Relaxed structures: Pm-3m PdCu3(110) on P63/mmc SrIn2P2(0001)

4 cells of PdCu3(110) on 5 of SrIn2P2(0001), with [001] along [1-100]; the film is strained by −0.9% and −2.9% in the plane and +2.3% along its normal. The learned potential PET-MAD placed the film on the substrate, for up to three pairs of terminations. DFT then relaxed up to 6 Å on each side of the interface, with the rest of the substrate held and the rest of the film rigid, and the same atoms of each slab alone.

The interface (60 Cu, 30 In, 30 P, 20 Pd and 15 Sr atoms), relaxed in r2SCAN+rVV10:
155
Lattice="0 7.1145 0 -10.269 -3.5573 0 0 0 51.2" pbc="T T F"
In -8.216 -2.37 6.857
In -6.162 1.188 6.857
In -2.054 1.188 6.857
In -4.108 4.745 6.857
In 0 4.745 6.857
P -6.161 -1.183 8.069
P -8.215 2.374 8.069
P -4.108 2.375 8.069
P 0 2.374 8.069
P -2.054 5.932 8.069
Sr -8.215 0.002 9.996
Sr -4.107 0.002 9.996
Sr 0 0.002 9.996
Sr -6.161 3.559 9.996
Sr -2.054 3.559 9.996
P -8.215 -2.372 11.979
P -6.161 1.186 11.979
P -2.054 1.186 11.979
P -4.108 4.743 11.979
P 0 4.743 11.979
In -6.161 -1.186 13.114
In -8.215 2.371 13.114
In -4.108 2.372 13.114
In 0 2.372 13.114
In -2.054 5.929 13.114
In -6.161 -1.186 15.893
In -8.215 2.371 15.893
In -4.108 2.372 15.893
In 0 2.372 15.893
In -2.054 5.929 15.893
P -8.215 -2.372 17.027
P -6.161 1.186 17.027
P -2.054 1.186 17.027
P -4.108 4.743 17.027
P 0 4.743 17.027
Sr -8.215 0 18.973
Sr -4.108 0 18.973
Sr 0 0 18.973
Sr -6.161 3.557 18.973
Sr -2.054 3.557 18.973
P -6.161 -1.186 20.919
P -8.215 2.371 20.919
P -4.108 2.372 20.919
P 0 2.372 20.919
P -2.054 5.929 20.919
In -8.215 -2.372 22.054
In -6.161 1.186 22.054
In -2.054 1.186 22.054
In -4.108 4.743 22.054
In 0 4.743 22.054
In -8.215 -2.372 24.833
In -6.161 1.186 24.833
In -2.054 1.186 24.833
In -4.108 4.743 24.833
In 0 4.743 24.833
P -6.161 -1.186 25.967
P -8.215 2.371 25.967
P -4.108 2.372 25.967
P 0 2.372 25.967
P -2.054 5.929 25.967
Sr -10.267 3.546 27.83
Sr -8.189 0.023 27.889
Sr -4.132 -0.016 27.939
Sr -6.13 3.541 27.936
Sr -2.073 3.579 27.897
P -8.249 -2.367 29.675
P -2.01 1.185 29.696
P -10.256 1.186 29.769
P -6.128 1.226 29.993
P -4.131 4.785 29.998
In -10.259 -1.216 30.91
In -6.395 -1.174 30.99
In -3.872 2.38 30.991
In -8.274 2.471 31.027
In -1.963 6.009 31.028
Pd -10.234 0.967 32.352
Pd -5.179 0.689 32.509
Pd -5.006 4.289 32.488
Pd -10.226 -3.092 32.685
Cu -7.699 0.607 32.794
Cu -2.535 0.752 32.771
Cu -2.492 4.156 32.799
Cu -7.646 4.298 32.787
Cu -9.024 -1.088 33.922
Cu -1.158 2.466 33.922
Cu -6.344 -1.117 33.974
Cu -3.825 -1.061 33.983
Cu -8.882 2.42 34.049
Cu -3.849 2.443 33.959
Cu -6.353 2.495 33.97
Cu -1.302 5.981 34.052
Cu -10.226 0.683 35.242
Cu -5.092 0.682 35.25
Cu -5.089 4.237 35.245
Cu -10.224 -2.891 35.308
Pd -7.643 0.637 35.322
Pd -2.517 0.717 35.324
Pd -2.54 4.188 35.324
Pd -7.663 4.266 35.331
Cu -8.951 -1.097 36.624
Cu -6.352 -1.105 36.633
Cu -3.803 -1.101 36.606
Cu -8.939 2.445 36.626
Cu -6.377 2.455 36.606
Cu -3.83 2.451 36.633
Cu -1.225 2.461 36.625
Cu -1.247 6.003 36.625
Pd -10.225 -2.883 37.935
Pd -10.225 0.675 37.935
Cu -7.658 0.675 37.935
Pd -5.09 0.675 37.935
Cu -2.523 0.675 37.935
Cu -7.658 4.232 37.935
Pd -5.09 4.232 37.935
Cu -2.523 4.232 37.935
Cu -8.941 -1.104 39.26
Cu -6.374 -1.104 39.26
Cu -3.807 -1.104 39.26
Cu -8.941 2.453 39.26
Cu -6.374 2.453 39.26
Cu -3.807 2.453 39.26
Cu -1.24 2.453 39.26
Cu -1.24 6.011 39.26
Cu -10.223 -2.883 40.559
Cu -10.223 0.674 40.559
Pd -7.655 0.675 40.554
Cu -5.089 0.674 40.559
Pd -2.521 0.675 40.554
Pd -7.655 4.232 40.554
Cu -5.089 4.232 40.559
Pd -2.521 4.232 40.554
Cu -8.945 -1.104 41.86
Cu -6.367 -1.104 41.862
Cu -3.811 -1.104 41.86
Cu -8.945 2.454 41.86
Cu -6.367 2.454 41.862
Cu -3.811 2.454 41.86
Cu -1.233 2.454 41.862
Cu -1.233 6.011 41.862
Pd -10.223 -2.883 43.226
Pd -10.223 0.674 43.226
Cu -7.655 0.674 43.197
Pd -5.088 0.675 43.226
Cu -2.521 0.674 43.197
Cu -7.655 4.231 43.197
Pd -5.088 4.232 43.226
Cu -2.521 4.231 43.197
Cu -8.883 -1.105 44.39
Cu -6.429 -1.105 44.392
Cu -3.749 -1.105 44.39
Cu -8.883 2.453 44.39
Cu -6.429 2.452 44.392
Cu -3.749 2.453 44.39
Cu -1.295 2.452 44.392
Cu -1.295 6.009 44.392

The strained slab of Pm-3m PdCu3(110) alone (60 Cu and 20 Pd atoms), relaxed in r2SCAN+rVV10:
80
Lattice="0 7.1145 0 -10.269 -3.5573 0 0 0 25.6" pbc="T T F"
Pd -10.217 -2.879 6.935
Pd -10.217 0.675 6.936
Pd -5.082 0.675 6.936
Pd -5.082 4.235 6.936
Cu -7.649 0.673 7.056
Cu -2.515 0.676 7.056
Cu -7.649 4.237 7.056
Cu -2.515 4.234 7.056
Cu -8.947 -1.102 8.243
Cu -6.351 -1.103 8.243
Cu -3.811 -1.102 8.242
Cu -8.946 2.456 8.238
Cu -6.353 2.455 8.238
Cu -3.812 2.455 8.24
Cu -1.218 2.454 8.242
Cu -1.217 6.012 8.24
Cu -10.216 -2.882 9.543
Cu -10.216 0.678 9.544
Cu -5.082 0.678 9.543
Cu -5.082 4.232 9.543
Pd -7.649 0.678 9.581
Pd -2.515 0.677 9.581
Pd -7.649 4.233 9.581
Pd -2.515 4.234 9.581
Cu -8.935 -1.102 10.887
Cu -6.364 -1.102 10.887
Cu -3.801 -1.102 10.887
Cu -8.935 2.455 10.887
Cu -6.364 2.455 10.888
Cu -3.8 2.455 10.887
Cu -1.229 2.455 10.887
Cu -1.23 6.012 10.888
Pd -10.217 -2.881 12.193
Pd -10.217 0.676 12.193
Cu -7.65 0.676 12.193
Pd -5.083 0.676 12.193
Cu -2.515 0.676 12.193
Cu -7.65 4.234 12.193
Pd -5.083 4.234 12.193
Cu -2.515 4.234 12.193
Cu -8.933 -1.102 13.519
Cu -6.366 -1.102 13.519
Cu -3.799 -1.102 13.519
Cu -8.933 2.455 13.519
Cu -6.366 2.455 13.519
Cu -3.799 2.455 13.519
Cu -1.232 2.455 13.519
Cu -1.232 6.012 13.519
Cu -10.215 -2.881 14.817
Cu -10.215 0.676 14.817
Pd -7.647 0.676 14.812
Cu -5.081 0.676 14.817
Pd -2.513 0.676 14.812
Pd -7.647 4.233 14.812
Cu -5.081 4.233 14.817
Pd -2.513 4.234 14.812
Cu -8.938 -1.102 16.118
Cu -6.359 -1.102 16.12
Cu -3.803 -1.102 16.118
Cu -8.938 2.455 16.118
Cu -6.359 2.455 16.12
Cu -3.803 2.455 16.118
Cu -1.225 2.455 16.12
Cu -1.225 6.013 16.12
Pd -10.215 -2.881 17.484
Pd -10.215 0.676 17.484
Cu -7.648 0.676 17.455
Pd -5.081 0.676 17.484
Cu -2.513 0.676 17.455
Cu -7.648 4.233 17.455
Pd -5.081 4.233 17.484
Cu -2.513 4.233 17.455
Cu -8.875 -1.103 18.649
Cu -3.741 -1.103 18.649
Cu -8.875 2.454 18.649
Cu -3.741 2.454 18.649
Cu -6.422 -1.103 18.65
Cu -6.422 2.454 18.65
Cu -1.287 2.454 18.65
Cu -1.287 6.011 18.65

The interface (60 Cu, 30 In, 30 P, 20 Pd and 15 Sr atoms), relaxed in r2SCAN+rVV10:
155
Lattice="0 7.1145 0 -10.269 -3.5573 0 0 0 51.2" pbc="T T F"
In -8.216 -2.37 6.847
In -6.162 1.188 6.847
In -2.054 1.188 6.847
In -4.108 4.745 6.847
In 0 4.745 6.847
P -6.161 -1.183 8.059
P -8.215 2.374 8.059
P -4.108 2.375 8.059
P 0 2.374 8.059
P -2.054 5.932 8.059
Sr -8.215 0.002 9.987
Sr -4.107 0.002 9.987
Sr 0 0.002 9.987
Sr -6.161 3.559 9.987
Sr -2.054 3.559 9.987
P -8.215 -2.372 11.97
P -6.161 1.186 11.97
P -2.054 1.186 11.97
P -4.108 4.743 11.97
P 0 4.743 11.97
In -6.161 -1.186 13.104
In -8.215 2.371 13.104
In -4.108 2.372 13.104
In 0 2.372 13.104
In -2.054 5.929 13.104
In -6.161 -1.186 15.883
In -8.215 2.371 15.883
In -4.108 2.372 15.883
In 0 2.372 15.883
In -2.054 5.929 15.883
P -8.215 -2.372 17.017
P -6.161 1.186 17.017
P -2.054 1.186 17.017
P -4.108 4.743 17.017
P 0 4.743 17.017
Sr -8.215 0 18.963
Sr -4.108 0 18.963
Sr 0 0 18.963
Sr -6.161 3.557 18.963
Sr -2.054 3.557 18.963
P -6.161 -1.186 20.91
P -8.215 2.371 20.91
P -4.108 2.372 20.91
P 0 2.372 20.91
P -2.054 5.929 20.91
In -8.215 -2.372 22.044
In -6.161 1.186 22.044
In -2.054 1.186 22.044
In -4.108 4.743 22.044
In 0 4.743 22.044
In -8.215 -2.372 24.823
In -6.161 1.186 24.823
In -2.054 1.186 24.823
In -4.108 4.743 24.823
In 0 4.743 24.823
P -6.161 -1.186 25.957
P -8.215 2.371 25.957
P -4.108 2.372 25.957
P 0 2.372 25.957
P -2.054 5.929 25.957
Sr -8.225 -0.008 27.87
Sr -4.107 -0.032 27.874
Sr -10.257 3.551 27.872
Sr -6.141 3.581 27.898
Sr -2.076 3.579 27.901
P -6.148 1.212 29.7
P -2.066 1.206 29.713
P -8.228 -2.365 29.841
P -10.252 1.189 29.832
P -4.111 4.753 30.01
In -6.256 -1.023 31.027
In -8.151 2.346 30.995
In -4.105 2.305 31.008
In -0.062 2.349 30.996
In -1.948 6.071 31.029
Cu -8.033 -2.628 32.41
Cu -0.1 4.491 32.411
Cu -2.863 4.236 32.603
Cu -5.251 4.255 32.557
Cu -2.83 0.748 32.747
Cu -7.936 0.612 32.809
Cu -0.185 0.609 32.808
Cu -5.299 0.735 32.762
Pd -6.688 2.603 33.79
Pd -1.428 2.587 33.802
Cu -9.215 -1.067 33.934
Pd -6.587 -1.14 33.874
Cu -4.06 -1.075 33.944
Cu -9.173 2.486 33.932
Cu -4.065 2.517 33.925
Pd -1.537 5.986 33.88
Cu -5.377 0.751 35.239
Cu -2.748 0.751 35.235
Cu -5.34 4.244 35.236
Cu -2.776 4.239 35.242
Cu -7.939 4.29 35.22
Cu -0.183 4.295 35.218
Cu -7.866 0.71 35.263
Cu -0.251 0.709 35.265
Cu -6.621 -1.074 36.54
Pd -4.06 -1.053 36.533
Cu -6.632 2.514 36.528
Cu -1.488 2.513 36.532
Cu -1.498 6.041 36.541
Pd -9.195 -1.056 36.551
Pd -9.194 2.499 36.553
Pd -4.061 2.489 36.568
Cu -7.91 0.72 37.855
Cu -5.343 0.72 37.855
Cu -2.776 0.72 37.855
Cu -0.209 0.72 37.855
Cu -7.91 4.277 37.855
Cu -5.343 4.277 37.855
Cu -2.776 4.277 37.855
Cu -0.209 4.277 37.855
Cu -9.194 -1.059 39.181
Pd -6.627 -1.059 39.181
Cu -4.06 -1.059 39.181
Cu -9.194 2.498 39.181
Pd -6.627 2.498 39.181
Cu -4.06 2.498 39.181
Pd -1.492 2.498 39.181
Pd -1.492 6.055 39.181
Cu -7.909 0.72 40.476
Cu -5.342 0.719 40.473
Cu -2.775 0.72 40.476
Cu -0.208 0.719 40.473
Cu -7.909 4.277 40.476
Cu -5.342 4.277 40.473
Cu -2.775 4.277 40.476
Cu -0.208 4.277 40.473
Pd -9.194 -1.059 41.776
Cu -6.627 -1.06 41.797
Pd -4.059 -1.059 41.776
Pd -9.194 2.499 41.776
Cu -6.627 2.497 41.797
Pd -4.059 2.498 41.776
Cu -1.493 2.497 41.797
Cu -1.493 6.054 41.797
Cu -7.9 0.719 43.12
Cu -5.35 0.719 43.122
Cu -2.766 0.719 43.12
Cu -0.216 0.719 43.122
Cu -7.9 4.277 43.12
Cu -5.35 4.277 43.122
Cu -2.766 4.277 43.12
Cu -0.216 4.277 43.122
Cu -9.193 -1.06 44.312
Cu -4.058 -1.06 44.312
Cu -9.193 2.497 44.312
Cu -4.058 2.498 44.312
Pd -6.625 -1.058 44.416
Pd -6.625 2.499 44.416
Pd -1.491 2.499 44.416
Pd -1.491 6.056 44.416

The strained slab of Pm-3m PdCu3(110) alone (60 Cu and 20 Pd atoms), relaxed in r2SCAN+rVV10:
80
Lattice="0 7.1145 0 -10.269 -3.5573 0 0 0 25.6" pbc="T T F"
Cu -7.97 0.722 6.927
Cu -5.285 0.721 6.926
Cu -2.835 0.721 6.926
Cu -0.151 0.721 6.927
Cu -7.97 4.278 6.926
Cu -5.285 4.278 6.927
Cu -2.835 4.279 6.927
Cu -0.151 4.279 6.927
Cu -9.195 -1.058 8.124
Pd -6.628 -1.058 8.099
Cu -4.06 -1.057 8.125
Cu -9.195 2.5 8.125
Pd -6.628 2.5 8.1
Cu -4.06 2.499 8.125
Pd -1.493 2.5 8.1
Pd -1.493 6.057 8.1
Cu -7.905 0.721 9.457
Cu -5.351 0.721 9.457
Cu -2.771 0.721 9.457
Cu -0.216 0.721 9.457
Cu -7.905 4.279 9.456
Cu -5.351 4.278 9.457
Cu -2.771 4.278 9.457
Cu -0.216 4.278 9.457
Pd -9.195 -1.057 10.78
Cu -6.628 -1.058 10.776
Pd -4.061 -1.057 10.78
Pd -9.195 2.5 10.78
Cu -6.628 2.5 10.776
Pd -4.061 2.5 10.78
Cu -1.494 2.5 10.777
Cu -1.494 6.057 10.777
Cu -7.912 0.722 12.085
Cu -5.345 0.722 12.085
Cu -2.778 0.722 12.085
Cu -0.21 0.722 12.085
Cu -7.912 4.279 12.085
Cu -5.345 4.279 12.085
Cu -2.778 4.279 12.085
Cu -0.21 4.279 12.085
Cu -9.196 -1.057 13.411
Pd -6.629 -1.057 13.411
Cu -4.061 -1.057 13.411
Cu -9.196 2.5 13.411
Pd -6.629 2.5 13.411
Cu -4.061 2.5 13.411
Pd -1.494 2.5 13.411
Pd -1.494 6.057 13.411
Cu -7.911 0.722 14.707
Cu -5.344 0.721 14.703
Cu -2.776 0.722 14.707
Cu -0.209 0.721 14.703
Cu -7.911 4.279 14.707
Cu -5.344 4.278 14.703
Cu -2.776 4.279 14.707
Cu -0.209 4.279 14.703
Pd -9.195 -1.057 16.007
Cu -6.629 -1.058 16.028
Pd -4.061 -1.057 16.007
Pd -9.195 2.5 16.007
Cu -6.629 2.499 16.028
Pd -4.061 2.501 16.007
Cu -1.494 2.499 16.028
Cu -1.494 6.056 16.028
Cu -7.902 0.721 17.351
Cu -5.352 0.721 17.352
Cu -2.768 0.721 17.351
Cu -0.217 0.721 17.352
Cu -7.902 4.279 17.351
Cu -5.352 4.279 17.352
Cu -2.768 4.279 17.351
Cu -0.217 4.279 17.352
Cu -9.194 -1.058 18.543
Cu -4.06 -1.058 18.543
Cu -9.194 2.5 18.543
Cu -4.06 2.499 18.543
Pd -6.627 -1.056 18.646
Pd -6.627 2.501 18.646
Pd -1.493 2.501 18.646
Pd -1.493 6.058 18.646
